Relaxed structures from a DFT study of Hf on Sn's site in Zn2SnO4 (P4122)

They can include metastable forms and reference structures, such as a clean host or a free molecule. Learned potentials proposed many of the starting structures, and made any amorphous part.

A periodic cell (HfO64Sn15Zn32, charge +1, net moment 1 μB), relaxed in HSE06:
112
Lattice="6.133 6.133 -8.6148 6.133 -6.133 -8.6148 -6.133 6.133 -8.6148" pbc="T T T"
Zn 4.725 6.136 -23.666
O 6.043 4.573 -23.639
O 4.537 3.21 -21.632
O 4.557 6.072 -21.593
O 7.714 3.205 -21.452
Zn 6.131 4.753 -21.538
O 2.926 4.545 -19.472
Sn 7.561 3.079 -19.395
O 6.199 4.569 -19.444
O 2.921 1.6 -19.295
O 6.201 1.575 -19.323
O 9.059 1.6 -19.288
O 2.931 7.71 -19.291
Zn 4.59 4.577 -18.296
O 1.556 0.029 -17.268
O 7.749 0.082 -17.281
O 1.49 2.888 -17.313
O 7.707 2.947 -17.329
O 1.571 6.189 -17.284
O 1.582 9.045 -17.325
O 4.601 0.016 -17.206
O 10.761 0.138 -17.213
Hf 3.098 1.323 -17.23
Zn 6.149 1.39 -17.233
Zn 0.017 1.457 -17.23
Sn 9.196 1.489 -17.234
O 4.562 6.202 -17.177
Zn 0.002 7.515 -17.229
Sn 3.065 7.558 -17.23
O 4.518 2.941 -17.14
Zn 1.535 4.59 -16.136
Zn 1.534 10.667 -16.141
O -0.066 1.576 -15.189
O 3.198 1.586 -15.168
O 6.054 1.572 -15.152
O 9.347 1.581 -15.178
O 3.203 7.716 -15.171
Sn -1.462 3.088 -15.083
Sn 4.683 3.074 -15.089
Zn -1.395 6.149 -15.073
Zn 4.752 6.137 -15.077
O -0.076 7.713 -15.128
Sn -1.444 9.204 -15.077
O 3.208 -1.581 -14.99
O 9.344 -1.557 -14.994
Zn 4.777 -0.007 -15.047
O 3.19 4.546 -14.988
O -0.087 4.563 -15.022
O 6.055 4.561 -15.026
Zn 1.58 1.557 -13.994
Zn 7.681 1.553 -14.003
Zn 1.555 7.686 -14.004
O 4.547 -2.936 -13.012
O 4.56 -0.077 -12.97
O -1.587 3.199 -13.028
O 4.551 3.205 -13.027
O -1.579 6.06 -12.971
O 4.564 6.061 -12.968
Sn 3.063 -1.441 -12.931
Zn 6.128 -1.392 -12.921
Sn 9.197 -1.438 -12.925
O 1.569 -0.07 -12.886
O 7.704 -0.077 -12.878
Sn 3.068 4.691 -12.927
Zn 6.133 4.736 -12.931
Zn 0.002 4.758 -12.923
O 1.578 6.064 -12.873
O 7.71 -2.939 -12.828
O 1.586 3.203 -12.839
O 7.721 3.197 -12.834
Zn 4.578 1.559 -11.852
Zn -1.556 7.692 -11.857
Zn 4.539 7.686 -11.861
Zn -1.553 1.56 -11.838
O 2.922 -1.578 -10.871
O -3.2 4.544 -10.857
O 2.941 4.556 -10.866
Sn 7.589 -3.058 -10.78
O 6.207 -1.588 -10.822
Zn 1.385 0.007 -10.773
Zn 7.509 0.001 -10.772
Sn 1.451 3.067 -10.778
Sn 7.579 3.053 -10.773
O 6.213 4.549 -10.828
O 0.088 4.56 -10.833
Zn 1.392 6.135 -10.775
O 6.189 -4.578 -10.659
O 0.077 1.579 -10.725
O 2.934 1.589 -10.68
O 6.204 1.569 -10.722
Zn 4.57 -1.523 -9.706
Zn -1.525 4.515 -9.712
Zn 4.595 4.564 -9.718
O 1.575 0.083 -8.671
O 1.586 2.94 -8.716
O 4.558 0.087 -8.564
Zn -0.001 1.384 -8.62
Sn 3.065 1.455 -8.619
O 4.535 -3.171 -8.526
O -1.584 2.912 -8.522
O 4.543 2.954 -8.522
Zn 1.542 -1.534 -7.542
Zn 1.549 4.577 -7.545
O 3.2 1.596 -6.557
O -0.073 1.573 -6.512
Sn -1.441 3.064 -6.462
O 3.189 -1.576 -6.363
O -0.066 4.553 -6.408
Zn 1.552 1.546 -5.394
Sn 3.06 -1.439 -4.301
O 1.566 -0.067 -4.24
Zn 1.387 -0.032 -2.154

A periodic cell (HfO64Sn15Zn32, charge +2), relaxed in DD-RSH-CAM:
112
Lattice="6.133 6.133 -8.6148 6.133 -6.133 -8.6148 -6.133 6.133 -8.6148" pbc="T T T"
Zn 4.769 6.137 -23.718
O 4.545 3.211 -21.653
O 4.57 6.049 -21.614
Zn 6.142 4.741 -21.544
O 7.725 3.188 -21.42
Zn 4.585 7.667 -20.473
O 2.929 4.529 -19.505
Sn 7.577 3.069 -19.387
O 6.231 4.561 -19.446
O 2.909 1.63 -19.291
O 6.18 1.59 -19.251
O 9.051 1.593 -19.27
O 2.933 7.723 -19.285
Zn 4.612 4.658 -18.36
O 1.496 2.952 -17.353
O 7.667 0.131 -17.253
O 7.754 2.969 -17.326
O 1.574 6.206 -17.291
O 1.598 9.022 -17.344
O 10.729 0.131 -17.209
Sn 9.198 1.446 -17.231
Zn 6.275 1.609 -17.153
Hf 3.065 1.722 -17.231
O 4.555 6.206 -17.17
Sn 3.065 7.551 -17.231
O 4.634 2.952 -17.108
Zn 1.518 4.658 -16.102
Zn 1.603 10.478 -16.015
O 5.994 1.546 -15.154
O -0.05 1.59 -15.211
O 3.221 1.63 -15.171
O 9.345 1.593 -15.192
O 3.197 7.723 -15.177
O 5.984 -1.527 -15.071
Sn -1.447 3.069 -15.075
Zn 4.738 6.14 -15.066
Zn -1.398 6.151 -15.078
O -0.082 7.725 -15.129
Sn -1.449 9.206 -15.088
O 9.348 -1.575 -14.996
Zn 4.646 0.017 -14.959
Sn 4.707 3.096 -14.993
O 3.2 4.528 -14.957
O -0.102 4.561 -15.016
O 6.056 4.561 -15.009
O -0.069 10.686 -15.048
O 3.218 -1.623 -14.898
Zn 7.695 1.539 -14.001
Zn 1.536 1.551 -13.966
Zn 1.545 7.667 -13.989
O 4.565 -2.939 -13.001
Sn 9.213 -1.435 -12.951
O -1.595 3.188 -13.042
O 4.543 3.222 -12.976
O -1.593 6.036 -12.973
O 4.548 6.043 -12.959
O 7.719 -2.911 -12.871
Sn 3.074 -1.47 -12.87
Zn 6.133 -1.372 -12.95
O 1.59 -0.097 -12.874
O 4.542 -0.085 -12.933
O 7.715 -0.09 -12.888
Zn -0.012 4.741 -12.917
Sn 3.05 4.698 -12.895
Zn 6.13 4.76 -12.897
O 1.585 3.212 -12.809
O 7.697 3.193 -12.846
O 1.56 6.049 -12.847
Zn -1.539 7.684 -11.881
Zn 4.569 1.554 -11.808
Zn 4.568 7.672 -11.846
Sn 7.556 -3.037 -10.854
O -3.221 4.51 -10.949
O 2.915 4.558 -10.851
O 2.921 -1.596 -10.849
O 6.207 -1.572 -10.838
Zn 1.395 0.018 -10.769
Zn 7.525 0.007 -10.781
Sn 1.446 3.073 -10.759
Sn 7.575 3.055 -10.787
O 0.066 4.553 -10.799
O 6.279 4.606 -10.776
O 6.269 -4.587 -10.693
O 0.079 1.592 -10.718
O 2.918 1.602 -10.66
O 6.221 1.581 -10.722
Zn 1.361 6.137 -10.744
Zn -1.606 4.345 -9.832
Zn 4.573 -1.498 -9.695
Zn 4.598 4.591 -9.696
Zn 5.988 -4.524 -8.694
O 1.577 0.112 -8.667
O 1.587 2.946 -8.713
O 4.553 0.112 -8.566
Zn 0 1.399 -8.612
Zn 6.13 1.399 -8.62
Sn 3.065 1.469 -8.616
O -3.8 5.886 -8.6
O -2.336 5.887 -8.632
O 4.509 -3.164 -8.521
O -1.601 2.889 -8.503
O 4.543 2.945 -8.519
Zn 1.557 -1.498 -7.537
Zn 1.532 4.591 -7.536
O 3.212 1.601 -6.572
O -0.091 1.581 -6.51
O 3.209 -1.596 -6.383
Sn -1.444 3.055 -6.445
Zn 1.561 1.554 -5.424
Sn 3.056 -1.47 -4.362
O 1.587 -0.085 -4.3
Zn 1.484 0.017 -2.274

A periodic cell (HfO64Sn15Zn32), relaxed in DD-RSH-CAM:
112
Lattice="6.133 6.133 -8.6148 6.133 -6.133 -8.6148 -6.133 6.133 -8.6148" pbc="T T T"
Zn 4.736 6.134 -23.695
O 4.537 3.205 -21.645
O 4.552 6.044 -21.591
Zn 6.13 4.738 -21.537
O 7.726 3.201 -21.437
O 2.93 4.546 -19.491
Sn 7.585 3.068 -19.388
O 6.225 4.555 -19.437
O 2.933 1.606 -19.301
O 6.222 1.581 -19.337
O 9.064 1.596 -19.281
O 2.933 7.729 -19.281
Zn 4.59 4.58 -18.3
O 1.558 0.058 -17.267
O 7.714 0.096 -17.281
O 1.569 2.945 -17.345
O 7.729 2.936 -17.338
O 1.577 6.225 -17.283
O 1.591 9.058 -17.336
O 4.574 0.057 -17.199
O 10.685 0.095 -17.184
Hf 3.066 1.394 -17.233
Zn 6.139 1.408 -17.231
Sn 9.2 1.456 -17.232
O 4.554 6.225 -17.182
Sn 3.066 7.58 -17.232
O 4.562 2.946 -17.12
Zn 1.541 4.579 -16.165
Zn 1.53 10.689 -16.146
O 3.2 1.604 -15.164
O 9.334 1.595 -15.183
O 3.199 7.729 -15.184
Zn 4.75 -0.001 -15.061
O -0.09 1.581 -15.127
O 6.038 1.578 -15.128
Sn -1.453 3.068 -15.078
Sn 4.683 3.076 -15.078
Zn -1.398 6.133 -15.079
Zn 4.736 6.136 -15.077
O -0.094 7.714 -15.126
Sn -1.458 9.198 -15.077
O 3.204 -1.585 -14.977
O 9.332 -1.591 -14.974
O 3.201 4.545 -14.974
O -0.093 4.555 -15.028
O 6.046 4.56 -15.023
O -0.098 10.683 -15.023
Zn 1.55 1.551 -13.992
Zn 7.682 1.55 -14.002
Zn 1.547 7.679 -14.001
O 4.538 -2.931 -13.03
O 4.553 -0.092 -12.971
O -1.594 3.201 -13.028
O 4.544 3.207 -13.027
O -1.579 6.041 -12.974
O 4.554 6.046 -12.972
Sn 3.065 -1.453 -12.925
Zn 6.134 -1.396 -12.925
Sn 9.197 -1.449 -12.924
O 1.578 -0.092 -12.876
O 7.711 -0.087 -12.879
Zn 0.002 4.738 -12.928
Sn 3.068 4.684 -12.926
Zn 6.131 4.735 -12.926
O 1.58 6.044 -12.874
O 7.72 -2.925 -12.823
O 1.595 3.204 -12.819
O 7.727 3.202 -12.819
Zn 4.586 1.551 -11.851
Zn -1.551 7.685 -11.858
Zn -1.547 1.547 -11.849
O 2.931 -1.591 -10.876
O -3.206 4.547 -10.874
O 2.933 4.542 -10.876
Sn 7.581 -3.057 -10.772
O 6.218 -1.573 -10.828
Zn 1.397 0 -10.771
Zn 7.529 0.002 -10.773
Sn 1.457 3.066 -10.772
Sn 7.585 3.066 -10.77
O 6.221 4.55 -10.823
O 0.097 4.55 -10.828
Zn 1.396 6.134 -10.77
O 6.227 -4.555 -10.723
O 0.093 1.58 -10.724
O 2.933 1.593 -10.667
O 6.225 1.58 -10.725
Zn 4.585 -1.545 -9.695
Zn -1.532 4.555 -9.705
Zn 4.585 4.588 -9.692
O 1.58 0.093 -8.666
O 1.593 2.934 -8.722
Zn 6.127 -4.722 -8.618
O 4.552 0.093 -8.569
Zn 0 1.395 -8.617
Zn 6.132 1.395 -8.617
Sn 3.066 1.455 -8.617
O 4.537 -3.197 -8.513
O -1.592 2.925 -8.514
O 4.54 2.934 -8.513
Zn 1.547 -1.546 -7.541
Zn 1.547 4.589 -7.543
O 3.199 1.593 -6.567
O -0.093 1.581 -6.511
Sn -1.453 3.067 -6.465
O 3.201 -1.592 -6.359
O -0.09 4.551 -6.413
Zn 1.546 1.551 -5.384
Sn 3.067 -1.451 -4.311
O 1.578 -0.092 -4.264
Zn -1.551 1.55 -3.233
Zn 1.378 -0.003 -2.172

A periodic cell (HfO64Sn15Zn32, charge +1, net moment 1 μB), relaxed in DD-RSH-CAM:
112
Lattice="6.133 6.133 -8.6148 6.133 -6.133 -8.6148 -6.133 6.133 -8.6148" pbc="T T T"
O 6.011 4.597 -23.655
Zn 4.765 6.188 -23.5
O 4.532 3.211 -21.653
Zn 6.133 4.716 -21.513
O 4.551 6.038 -21.52
O 7.715 3.204 -21.44
O 2.921 4.536 -19.485
Sn 7.569 3.074 -19.396
O 6.217 4.556 -19.432
O 2.921 1.599 -19.304
O 6.22 1.579 -19.337
O 9.064 1.605 -19.264
O 2.931 7.723 -19.275
Zn 4.583 4.586 -18.293
O 1.547 0.081 -17.26
O 7.737 0.109 -17.274
O 1.588 2.959 -17.339
O 7.706 2.969 -17.332
O 1.572 6.23 -17.284
O 1.589 9.065 -17.341
O 4.58 0.047 -17.202
Hf 3.091 1.385 -17.24
Zn 6.123 1.406 -17.239
Zn 0.09 1.53 -17.175
Sn 9.142 1.528 -17.227
O 4.548 6.226 -17.18
Sn 3.061 7.582 -17.225
O 4.566 2.938 -17.123
Zn 1.552 4.599 -16.163
Zn 1.529 10.698 -16.151
O 9.383 1.538 -15.202
O 3.206 1.599 -15.17
O 3.199 7.731 -15.18
Zn 4.76 -0.002 -15.056
O -0.092 1.58 -15.128
O 6.049 1.579 -15.135
Sn -1.448 3.086 -15.067
Sn 4.687 3.074 -15.081
Zn -1.393 6.148 -15.076
Zn 4.732 6.14 -15.077
O -0.096 7.735 -15.131
Sn -1.456 9.219 -15.087
O 3.199 -1.588 -14.978
O 9.362 -1.537 -14.984
O 3.204 4.543 -14.983
O -0.092 4.56 -15.034
O 6.041 4.563 -15.018
Zn 1.579 1.55 -13.979
Zn 7.673 1.537 -13.991
Zn 1.546 7.681 -14.007
O 4.534 -2.932 -13.028
O 4.553 -0.097 -12.975
O -1.595 3.196 -13.028
O 4.541 3.206 -13.03
O -1.582 6.041 -12.984
O 4.548 6.044 -12.968
Sn 3.062 -1.451 -12.929
Sn 9.188 -1.458 -12.912
Zn 6.128 -1.406 -12.923
O 1.571 -0.096 -12.875
O 7.711 -0.095 -12.876
Zn 0.002 4.744 -12.923
Sn 3.059 4.684 -12.946
Zn 6.133 4.737 -12.94
O 1.578 6.048 -12.874
O 7.715 -2.933 -12.823
O 1.587 3.203 -12.827
O 7.741 3.19 -12.831
Zn 4.587 1.539 -11.862
Zn -1.556 7.682 -11.865
Zn 4.579 7.683 -11.857
Zn -1.55 1.564 -11.811
O 2.923 -1.597 -10.878
O -3.204 4.544 -10.875
O 2.925 4.529 -10.897
Sn 7.579 -3.062 -10.774
O 6.213 -1.583 -10.825
Zn 1.392 -0.001 -10.768
Zn 7.525 -0.004 -10.766
Sn 1.449 3.059 -10.778
Sn 7.599 3.054 -10.78
O 6.235 4.536 -10.849
O 0.101 4.554 -10.827
Zn 1.396 6.136 -10.774
O 6.199 -4.564 -10.67
O 0.093 1.58 -10.715
O 2.937 1.597 -10.667
O 6.221 1.583 -10.727
Zn 4.586 4.374 -9.848
Zn 4.579 -1.534 -9.708
Zn -1.53 4.544 -9.708
O 1.57 0.097 -8.667
O 1.602 2.943 -8.725
O 4.541 6.162 -8.746
O 4.545 0.085 -8.562
Zn -0.008 1.401 -8.614
Sn 3.056 1.445 -8.617
Zn 6.133 1.39 -8.618
O 4.549 -3.236 -8.51
O -1.593 2.923 -8.514
O 4.539 2.919 -8.523
Zn 1.528 -1.514 -7.527
Zn 1.544 4.588 -7.54
O 3.199 1.614 -6.571
O -0.095 1.582 -6.511
Sn -1.454 3.069 -6.465
O 3.195 -1.609 -6.362
O -0.086 4.551 -6.412
Zn 1.542 1.546 -5.391
Sn 3.064 -1.449 -4.309
O 1.577 -0.091 -4.261
Zn 1.374 -0.003 -2.166

A periodic cell (HfO64Sn15Zn32, charge +1, net moment 1 μB), relaxed in HSE06:
112
Lattice="6.133 6.133 -8.6148 6.133 -6.133 -8.6148 -6.133 6.133 -8.6148" pbc="T T T"
O 6.031 4.593 -23.651
Zn 4.757 6.174 -23.565
O 4.54 3.21 -21.639
O 4.558 6.06 -21.555
O 7.707 3.205 -21.453
Zn 6.131 4.724 -21.519
O 2.922 4.543 -19.477
Sn 7.564 3.079 -19.399
O 6.199 4.563 -19.433
O 2.925 1.597 -19.309
O 6.209 1.571 -19.328
O 9.066 1.596 -19.277
O 2.93 7.715 -19.289
Zn 4.578 4.576 -18.294
O 1.532 0.055 -17.26
O 7.749 0.083 -17.278
O 1.559 2.939 -17.326
O 7.708 2.961 -17.328
O 1.563 6.206 -17.286
O 1.583 9.061 -17.33
O 4.59 0.024 -17.207
O 10.725 0.058 -17.248
Hf 3.09 1.363 -17.238
Zn 6.133 1.392 -17.237
Zn 0.068 1.5 -17.19
Sn 9.165 1.51 -17.227
O 4.555 6.204 -17.179
Sn 3.06 7.567 -17.228
O 4.562 2.935 -17.137
Zn 1.553 4.587 -16.159
Zn 1.533 10.682 -16.147
O 9.371 1.546 -15.186
O 3.198 1.594 -15.165
O 3.198 7.72 -15.171
Zn 4.763 -0.005 -15.056
O -0.077 1.573 -15.14
O 6.059 1.567 -15.142
Sn -1.443 3.084 -15.067
Sn 4.69 3.074 -15.085
Zn -1.381 6.149 -15.075
Zn 4.744 6.138 -15.08
O -0.078 7.726 -15.133
Sn -1.45 9.215 -15.085
O 3.2 -1.58 -14.989
O 9.349 -1.543 -15
O 3.202 4.55 -14.991
O -0.078 4.566 -15.03
O 6.058 4.565 -15.023
Zn 7.677 1.545 -13.997
Zn 1.575 1.554 -13.984
Zn 1.552 7.686 -14.007
O 4.541 -2.933 -13.017
O 4.557 -0.077 -12.972
O -1.588 3.2 -13.017
O 4.547 3.204 -13.024
O -1.574 6.06 -12.982
O 4.559 6.061 -12.971
Sn 3.06 -1.441 -12.929
Zn 6.125 -1.395 -12.922
Sn 9.191 -1.445 -12.92
O 1.562 -0.079 -12.877
O 7.701 -0.079 -12.877
Sn 3.063 4.692 -12.937
Zn 6.131 4.744 -12.94
Zn 0.004 4.754 -12.923
O 1.574 6.065 -12.875
O 7.71 -2.936 -12.829
O 1.584 3.204 -12.837
O 7.729 3.191 -12.839
Zn 4.578 1.554 -11.857
Zn -1.555 7.688 -11.861
Zn 4.565 7.686 -11.859
Zn -1.555 1.566 -11.824
O 2.926 -1.586 -10.865
O -3.206 4.55 -10.864
O 2.935 4.55 -10.873
Sn 7.576 -3.062 -10.771
O 6.2 -1.582 -10.824
Zn 1.38 0.002 -10.772
Zn 7.511 -0.001 -10.769
Sn 1.448 3.065 -10.779
Sn 7.584 3.054 -10.777
O 6.215 4.55 -10.839
O 0.086 4.561 -10.828
Zn 1.39 6.133 -10.778
O 6.182 -4.582 -10.668
O 0.077 1.577 -10.719
O 2.934 1.59 -10.678
O 6.203 1.573 -10.726
Zn 4.587 4.477 -9.776
Zn 4.574 -1.534 -9.705
Zn -1.534 4.528 -9.713
O 1.566 0.081 -8.671
O 1.59 2.941 -8.716
O 4.554 0.075 -8.561
Zn -0.008 1.387 -8.618
Sn 3.059 1.442 -8.618
Zn 6.132 1.385 -8.621
O 4.561 -3.222 -8.525
O -1.586 2.918 -8.525
O 4.546 2.936 -8.531
Zn 1.541 -1.526 -7.535
Zn 1.544 4.575 -7.542
O 3.199 1.603 -6.561
O -0.077 1.575 -6.514
Sn -1.448 3.066 -6.465
O 3.195 -1.599 -6.372
O -0.072 4.555 -6.411
Zn 1.549 1.55 -5.394
Sn 3.063 -1.438 -4.309
O 1.568 -0.072 -4.258
Zn 1.372 -0.01 -2.165
